Relaxed structures from a DFT study of the aqueous oxidation of the Si-Si bond of SiH2(OH)-SiH3 (a cluster model of silicon) by peracetic acid; 3 further explicit waters, multistep oxidation

They can include metastable forms and fragments. Learned potentials proposed many of the starting structures.

The reactants' complex (2 C, 16 H, 7 O and 2 Si atoms, singlet), relaxed in B3LYP-D4 in a continuum of water:
27
pbc="F F F"
O -1.215 -0.838 -1.321
Si -0.858 0.606 -2.059
Si 1.396 0.518 -2.711
O 1.281 -1.162 2.093
O 1.898 0.013 1.561
C 1.058 1.068 1.484
C 1.776 2.284 0.987
O -0.117 1.013 1.784
O -1.9 -0.975 2.575
O 0.571 -2.434 -0.058
O -3.306 -1.163 0.255
H -2.052 -0.925 -0.773
H -1.099 1.742 -1.129
H -1.731 0.815 -3.248
H 1.611 -0.577 -3.695
H 1.785 1.806 -3.344
H 2.277 0.278 -1.539
H 1.024 -1.667 1.247
H 1.239 2.664 0.104
H 1.729 3.055 1.772
H 2.821 2.073 0.732
H -1.496 -1.827 2.799
H -1.145 -0.393 2.332
H 1.315 -2.584 -0.662
H -0.065 -1.862 -0.56
H -2.854 -1.097 1.136
H -3.944 -0.434 0.24

The products' complex (2 C, 16 H, 7 O and 2 Si atoms, singlet), relaxed in B3LYP-D4 in a continuum of water:
27
pbc="F F F"
O 1.836 -0.183 1.46
Si 0.64 -0.792 2.413
Si -1.917 1.053 2.243
O -0.817 -0.153 2.02
O -0.479 -1.223 -1.39
C -1.422 -0.432 -1.334
C -2.849 -0.852 -1.536
O -1.28 0.85 -1.076
O 2.871 1.026 -2.325
O 1.024 1.82 -0.43
O 2.19 -1.265 -0.954
H 2.05 -0.661 0.612
H 0.547 -2.255 2.228
H 0.967 -0.415 3.804
H -3.175 0.664 1.57
H -2.165 1.227 3.696
H -1.41 2.327 1.684
H 1.705 1.653 -1.126
H -3.363 -0.811 -0.561
H -2.9 -1.874 -1.931
H -3.363 -0.15 -2.208
H 2.814 0.128 -1.926
H 3.78 1.321 -2.161
H 1.331 1.294 0.336
H -0.321 1.141 -0.866
H 1.224 -1.255 -1.176
H 2.484 -2.181 -1.066

An intermediate (2 C, 16 H, 7 O and 2 Si atoms, singlet), relaxed in B3LYP-D4 in a continuum of water:
27
pbc="F F F"
O 1.912 -0.628 0.898
Si 0.574 -0.778 1.983
Si -0.434 1.021 3.163
O -0.536 -0.186 0.602
O -0.384 -0.972 -0.634
C -1.462 -0.973 -1.423
C -2.731 -0.363 -0.93
O -1.305 -1.486 -2.527
O 1.364 -0.896 -3.27
O 2.087 0.623 -1.306
O 0.069 2.121 -0.745
H 2.766 -0.8 1.321
H 1.521 -1.03 3.179
H -0.09 -2.115 1.996
H -1.615 1.734 2.598
H -0.841 0.501 4.503
H 0.608 2.059 3.421
H 1.34 1.311 -1.185
H -3.002 -0.786 0.048
H -3.525 -0.54 -1.665
H -2.584 0.718 -0.787
H 0.462 -1.235 -3.07
H 1.924 -1.685 -3.349
H 2.049 0.073 -0.429
H 1.813 0.006 -2.077
H -0.265 1.425 -0.127
H 0.286 2.884 -0.187
